Relaxed structures from a DFT study of these cases:
- Mo in place of one W atom 1.2 Å below the Si-terminated tetragonal WSi2(112) surface
- Mo in place of one W atom 3.1 Å below the Si-terminated tetragonal WSi2(112) surface
- Mo in place of one W atom 5.1 Å below the Si-terminated tetragonal WSi2(112) surface

They can include metastable forms, forms that only their symmetry keeps from distorting, and reference structures, such as a clean host or a free molecule. Many lattices were held, and may come from another functional. Learned potentials proposed many of the starting structures, and made any amorphous part.

A slab (1 Mo, 48 Si and 19 W atoms), relaxed in rev-vdW-DF2 with the first 20 atoms held:
68
Lattice="9.1245 0 0 -4.5622 9.0855 0 0 0 24" pbc="T T F"
Si 2.281 3.577 5.5
Si 6.843 3.577 5.5
Si -2.281 8.12 5.5
Si 2.281 8.12 5.5
Si 0 2.423 6.17
Si 4.562 2.423 6.17
Si 0 6.966 6.17
Si 4.562 6.966 6.17
W 2.281 1.302 6.821
W 6.843 1.302 6.821
W -2.281 5.844 6.821
W 2.281 5.844 6.821
Si 0 0.18 7.473
Si 4.562 0.18 7.473
Si 0 4.723 7.473
Si 4.562 4.723 7.473
Si 2.281 3.569 8.143
Si 6.843 3.569 8.143
Si -2.281 8.111 8.143
Si 2.281 8.111 8.143
W 0 2.438 8.811
W 4.563 2.437 8.811
W 0 6.981 8.811
W 4.562 6.981 8.811
Si 2.281 1.302 9.42
Si 6.843 1.302 9.419
Si -2.281 5.845 9.419
Si 2.281 5.845 9.421
Si 0.002 0.158 10.11
Si 4.564 0.157 10.11
Si 0.002 4.7 10.11
Si 4.564 4.7 10.11
W 2.282 3.57 10.759
W 6.844 3.571 10.759
W -2.281 8.114 10.76
W 2.282 8.113 10.761
Si 0.002 2.447 11.462
Si 4.564 2.447 11.462
Si 0.002 6.99 11.463
Si 4.564 6.99 11.463
Si 2.283 1.297 12.101
Si 6.845 1.296 12.099
Si -2.279 5.839 12.1
Si 2.283 5.838 12.103
W 0.001 0.162 12.732
W 4.565 0.162 12.732
W 0.003 4.705 12.733
W 4.564 4.705 12.733
Si 2.286 3.559 13.349
Si 6.848 3.554 13.348
Si -2.276 8.096 13.35
Si 2.286 8.095 13.351
Si 4.556 7.004 14.25
Si -0.003 2.463 14.251
Si 4.555 2.464 14.251
Si -0.003 7.006 14.251
W 2.287 1.263 14.66
W 6.849 1.269 14.656
W -2.273 5.807 14.66
Mo 2.287 5.809 14.66
Si -0.027 0.179 15.354
Si 4.544 0.184 15.354
Si -0.018 4.72 15.353
Si 4.533 4.721 15.354
Si 2.126 3.478 15.862
Si 6.688 3.481 15.861
Si -2.439 8.019 15.862
Si 2.124 8.02 15.859

A slab (1 Mo, 48 Si and 19 W atoms), relaxed in rev-vdW-DF2 with the first 20 atoms held:
68
Lattice="9.1245 0 0 -4.5622 9.0855 0 0 0 24" pbc="T T F"
Si 2.281 3.577 5.5
Si 6.843 3.577 5.5
Si -2.281 8.12 5.5
Si 2.281 8.12 5.5
Si 0 2.423 6.17
Si 4.562 2.423 6.17
Si 0 6.966 6.17
Si 4.562 6.966 6.17
W 2.281 1.302 6.821
W 6.843 1.302 6.821
W -2.281 5.844 6.821
W 2.281 5.844 6.821
Si 0 0.18 7.473
Si 4.562 0.18 7.473
Si 0 4.723 7.473
Si 4.562 4.723 7.473
Si 2.281 3.569 8.143
Si 6.843 3.569 8.143
Si -2.281 8.111 8.143
Si 2.281 8.111 8.143
W 0 2.437 8.809
W 4.562 2.438 8.811
W 0 6.981 8.81
W 4.562 6.981 8.81
Si 2.281 1.302 9.419
Si 6.843 1.302 9.42
Si -2.281 5.844 9.419
Si 2.28 5.844 9.419
Si 0.002 0.159 10.112
Si 4.564 0.157 10.11
Si 0.002 4.702 10.113
Si 4.564 4.701 10.111
W 2.281 3.571 10.76
W 6.844 3.571 10.76
W -2.281 8.113 10.759
W 2.281 8.113 10.76
Si 4.564 2.447 11.462
Si 0.002 2.452 11.465
Si 0.001 6.987 11.46
Si 4.563 6.988 11.462
Si 2.283 1.296 12.101
Si 6.846 1.296 12.101
Si -2.276 5.836 12.1
Si 2.28 5.836 12.101
W 0.002 0.163 12.732
W 4.564 0.159 12.731
Mo 0.002 4.703 12.726
W 4.564 4.704 12.73
Si 2.285 3.555 13.347
Si 6.853 3.555 13.348
Si -2.274 8.095 13.348
Si 2.285 8.095 13.348
Si 4.557 2.467 14.25
Si -0.005 2.464 14.252
Si -0.003 7.011 14.252
Si 4.559 7.01 14.251
W 2.289 1.263 14.66
W 6.85 1.263 14.661
W -2.274 5.807 14.659
W 2.289 5.808 14.66
Si -0.027 4.729 15.341
Si -0.023 0.187 15.356
Si 4.538 0.187 15.356
Si 4.537 4.731 15.353
Si 2.092 3.475 15.858
Si 6.655 3.475 15.861
Si -2.453 8.017 15.861
Si 2.105 8.017 15.862

A slab (1 Mo, 48 Si and 19 W atoms), relaxed in rev-vdW-DF2 with the first 20 atoms held:
68
Lattice="9.1245 0 0 -4.5622 9.0855 0 0 0 24" pbc="T T F"
Si 2.281 3.577 5.5
Si 6.843 3.577 5.5
Si -2.281 8.12 5.5
Si 2.281 8.12 5.5
Si 0 2.423 6.17
Si 4.562 2.423 6.17
Si 0 6.966 6.17
Si 4.562 6.966 6.17
W 2.281 1.302 6.821
W 6.843 1.302 6.821
W -2.281 5.844 6.821
W 2.281 5.844 6.821
Si 0 0.18 7.473
Si 4.562 0.18 7.473
Si 0 4.723 7.473
Si 4.562 4.723 7.473
Si 2.281 3.569 8.143
Si 6.843 3.569 8.143
Si -2.281 8.111 8.143
Si 2.281 8.111 8.143
W -0.001 2.437 8.81
W 4.563 2.437 8.81
W 0.001 6.981 8.81
W 4.561 6.981 8.81
Si 2.281 1.3 9.419
Si 6.843 1.3 9.419
Si -2.282 5.845 9.419
Si 2.281 5.848 9.421
Si -0.002 0.155 10.11
Si 4.568 0.156 10.11
Si 0.003 4.701 10.11
Si 4.563 4.701 10.11
W 2.281 3.571 10.759
W 6.843 3.57 10.759
W -2.281 8.113 10.759
Mo 2.281 8.113 10.759
Si 0 2.446 11.46
Si 4.565 2.446 11.46
Si 0.005 6.991 11.46
Si 4.561 6.99 11.46
Si 2.283 1.295 12.099
Si 6.845 1.293 12.097
Si -2.279 5.839 12.1
Si 2.283 5.839 12.099
W 0.001 0.16 12.731
W 4.565 0.161 12.731
W 0.002 4.704 12.731
W 4.563 4.704 12.731
Si 2.287 3.553 13.347
Si 6.849 3.552 13.346
Si -2.275 8.095 13.348
Si 2.286 8.094 13.339
Si -0.004 2.467 14.251
Si 4.559 2.467 14.252
Si -0.004 7.009 14.251
Si 4.558 7.009 14.25
W 2.289 1.264 14.658
W 6.851 1.265 14.659
W -2.274 5.806 14.66
W 2.289 5.806 14.659
Si -0.024 0.186 15.355
Si 4.538 0.186 15.355
Si -0.024 4.73 15.357
Si 4.538 4.73 15.357
Si 2.102 3.472 15.86
Si 6.665 3.472 15.857
Si -2.459 8.016 15.861
Si 2.105 8.016 15.853
